Relaxed surfaces of WN8Lu2Sc4 (P-4m2)

Miller indices refer to the conventional cell with roughly a = 3.2 Å, c = 18.1 Å. A slab's termination, or an adsorbate's site, needn't be the most stable one. Unless it was free, the lattice is the bulk crystal's, which may come from another functional.

A (001) slab (2 Lu, 8 N, 4 Sc and 1 W atoms), relaxed in r2SCAN with the first 8 atoms held:
15
Lattice="3.2152 0 0 0 3.2152 0 0 0 31.0982" pbc="T T F"
Lu 1.608 0 12.044
N 0 1.608 12.203
N 1.608 0 14.412
Sc 0 1.608 14.398
Sc 1.608 0 16.637
N 0 1.608 16.648
N 1.608 0 18.875
Sc 0 1.608 18.885
N 0 1.608 7.658
W 0 0 8.609
N 1.608 0 9.598
Sc 1.608 0 21.103
N 0 1.608 21.133
N 1.608 0 23.358
Lu 0 1.608 23.391
